Relaxed point defects in Nb2Mn2FeSi (Cmcm)

Each is one defect in a periodic cell, named by the atoms that it adds and removes. Nearby atoms may have rearranged, and its site needn't be the most stable one. Unless it was free, the lattice is the bulk crystal's, which may come from another functional.

One Nb vacancy (Fe8Mn16Nb15Si8, net moment 3.1 μB), relaxed in r2SCAN:
47
Lattice="-4.9102 0 7.9053 -4.9102 0 -7.9053 4.9102 -8.3814 0" pbc="T T T"
Mn -1.266 -7.666 -5.93
Fe -2.445 -5.616 -5.945
Mn -3.719 -3.479 -5.921
Fe -4.929 -1.426 -5.929
Nb -0.022 -5.641 -4.492
Nb -2.457 -1.41 -4.461
Si -2.46 -4.203 -3.958
Si -4.919 -0.009 -3.95
Nb -2.452 -6.983 -3.432
Nb -4.917 -2.796 -3.436
Fe -0.004 -6.958 -1.965
Mn -3.715 -4.903 -1.957
Mn -1.212 -4.912 -1.979
Mn 1.196 -4.901 -1.977
Fe -2.46 -2.775 -1.976
Mn -6.166 -0.712 -1.964
Mn -3.658 -0.712 -1.98
Mn -1.254 -0.72 -1.975
Nb -2.492 -6.974 -0.464
Nb 2.461 -6.969 -0.475
Nb -4.922 -2.797 -0.492
Nb -0.003 -2.787 -0.49
Si -0.006 -8.369 -0.005
Si 4.895 -8.37 0.002
Si -2.441 -4.189 -0.011
Si 2.446 -4.191 0.011
Mn -4.938 -5.633 0.391
Nb -0.018 -5.576 0.491
Nb -7.357 -1.398 0.5
Nb -2.459 -1.35 0.475
Mn -3.677 -7.678 1.969
Mn 1.239 -7.657 1.989
Mn -1.269 -7.646 1.985
Fe -2.604 -5.57 1.968
Mn -5.978 -3.526 1.969
Mn -1.323 -3.432 1.982
Fe -4.798 -1.44 1.979
Nb -0.016 -5.582 3.468
Nb -2.455 -1.352 3.475
Si -2.463 -4.198 3.968
Si -4.917 -0.001 3.959
Nb -2.467 -6.991 4.464
Nb -4.923 -2.803 4.485
Fe -0.007 -6.966 5.927
Mn -1.211 -4.911 5.944
Fe -2.45 -2.771 5.942
Mn -3.658 -0.71 5.949

One Mn vacancy (Fe8Mn15Nb16Si8, net moment 1.4 μB), relaxed in r2SCAN:
47
Lattice="-4.9102 0 7.9053 -4.9102 0 -7.9053 4.9102 -8.3814 0" pbc="T T T"
Si -2.45 -4.195 -7.901
Mn -1.151 -7.636 -5.929
Fe -2.448 -5.615 -5.929
Mn -3.709 -3.493 -5.929
Fe -4.843 -1.408 -5.929
Nb 0.006 -5.54 -4.438
Nb -2.438 -1.439 -4.435
Si -2.45 -4.195 -3.957
Si -4.902 -0.008 -3.953
Nb -2.452 -6.981 -3.456
Nb -4.918 -2.802 -3.456
Fe 0 -6.959 -1.979
Mn -3.711 -4.898 -1.987
Mn -1.206 -4.906 -1.974
Mn 1.199 -4.898 -1.966
Fe -2.456 -2.766 -1.981
Mn -6.159 -0.714 -1.975
Mn -3.656 -0.707 -1.986
Mn -1.249 -0.714 -1.978
Nb -2.44 -6.981 -0.526
Nb 2.459 -6.981 -0.497
Nb -4.904 -2.788 -0.503
Nb -0.008 -2.802 -0.497
Si -2.452 -4.179 -0.002
Si -9.812 -0.008 0
Si -4.915 -0.003 0.004
Nb -0.009 -5.593 0.501
Nb -4.904 -5.54 0.485
Nb -7.348 -1.439 0.482
Nb -2.449 -1.383 0.494
Mn -1.372 -7.704 1.976
Mn 1.251 -7.666 1.976
Fe -2.537 -5.633 1.976
Mn -6.103 -3.478 1.976
Mn -3.694 -3.46 1.976
Mn -1.195 -3.464 1.976
Fe -4.91 -1.416 1.976
Nb -0.009 -5.593 3.451
Nb -2.449 -1.383 3.459
Si -4.915 -0.003 3.949
Si -2.452 -4.179 3.955
Nb -2.44 -6.981 4.479
Nb -4.904 -2.788 4.455
Fe 0 -6.959 5.932
Mn -1.206 -4.906 5.926
Fe -2.456 -2.766 5.934
Mn -3.656 -0.707 5.938

One Fe vacancy (Fe7Mn16Nb16Si8, net moment 1.5 μB), relaxed in r2SCAN:
47
Lattice="-4.9102 0 7.9053 -4.9102 0 -7.9053 4.9102 -8.3814 0" pbc="T T T"
Mn -1.253 -7.665 -5.929
Fe -2.458 -5.617 -5.929
Mn -3.711 -3.488 -5.929
Fe -4.91 -1.422 -5.929
Nb 0 -5.592 -4.452
Nb -2.515 -1.406 -4.436
Si 0 -8.379 -3.951
Si -2.457 -4.197 -3.955
Nb -2.453 -6.983 -3.453
Nb -4.91 -2.802 -3.434
Fe 0 -6.96 -1.979
Mn -3.707 -4.905 -1.975
Mn -1.203 -4.905 -1.978
Mn 1.203 -4.905 -1.978
Fe -2.455 -2.773 -1.976
Mn -6.165 -0.713 -1.965
Mn -3.655 -0.713 -1.965
Mn -1.255 -0.713 -1.987
Nb -2.457 -6.983 -0.499
Nb 2.457 -6.983 -0.499
Nb -4.91 -2.817 -0.517
Nb 0 -2.802 -0.519
Si -2.453 -4.197 0.003
Si 2.453 -4.197 0.003
Si -4.91 -0.003 -0.002
Nb -4.91 -5.592 0.499
Nb 0 -5.589 0.494
Nb -7.425 -1.406 0.483
Nb -2.396 -1.406 0.483
Mn -3.657 -7.665 1.976
Mn -1.251 -7.726 1.976
Mn 1.251 -7.726 1.976
Fe -2.452 -5.617 1.976
Mn -1.199 -3.488 1.976
Mn -6.107 -3.409 1.976
Mn -3.713 -3.409 1.976
Nb 0 -5.589 3.459
Nb -2.396 -1.406 3.469
Si -2.453 -4.197 3.95
Si -4.91 -0.003 3.954
Nb -2.457 -6.983 4.452
Nb -4.91 -2.817 4.469
Fe 0 -6.96 5.931
Mn -1.203 -4.905 5.931
Fe -2.455 -2.773 5.929
Mn -3.655 -0.713 5.918
Si 0 -8.379 7.904

One Si vacancy (Fe8Mn16Nb16Si7), relaxed in r2SCAN:
47
Lattice="-4.9102 0 7.9053 -4.9102 0 -7.9053 4.9102 -8.3814 0" pbc="T T T"
Mn -1.236 -7.703 -6.035
Fe -4.91 -1.42 -6.013
Fe -2.45 -5.62 -5.936
Mn -3.705 -3.481 -5.926
Nb 0 -5.586 -4.475
Nb -2.446 -1.4 -4.442
Si -2.447 -4.19 -3.953
Si -4.91 -0.008 -3.999
Nb -2.446 -6.981 -3.463
Nb -4.91 -2.796 -3.454
Fe 0 -6.961 -2.006
Mn -3.705 -4.9 -1.979
Mn -1.202 -4.899 -1.984
Mn 1.202 -4.899 -1.984
Fe -2.45 -2.761 -1.97
Mn -6.163 -0.707 -1.992
Mn -3.658 -0.707 -1.992
Mn -1.236 -0.679 -1.871
Nb -2.392 -6.957 -0.498
Nb 2.392 -6.957 -0.498
Nb -4.91 -2.802 -0.501
Nb 0 -2.821 -0.476
Si -2.455 -4.191 0
Si 2.455 -4.191 0
Si -4.91 0 0
Nb -4.91 -5.56 0.476
Nb 0 -5.58 0.501
Nb -7.302 -1.424 0.497
Nb -2.518 -1.424 0.497
Mn -3.674 -7.703 1.871
Mn -1.252 -7.674 1.992
Mn 1.252 -7.674 1.992
Fe -2.46 -5.62 1.97
Mn -6.112 -3.482 1.984
Mn -3.708 -3.482 1.984
Mn -1.205 -3.481 1.979
Fe -4.91 -1.42 2.006
Nb 0 -5.585 3.454
Nb -2.464 -1.4 3.463
Si 0 -8.373 3.999
Si -2.463 -4.19 3.953
Nb -2.464 -6.981 4.442
Nb -4.91 -2.795 4.475
Mn -1.205 -4.9 5.926
Fe -2.461 -2.761 5.936
Fe 0 -6.961 6.013
Mn -3.674 -0.679 6.035
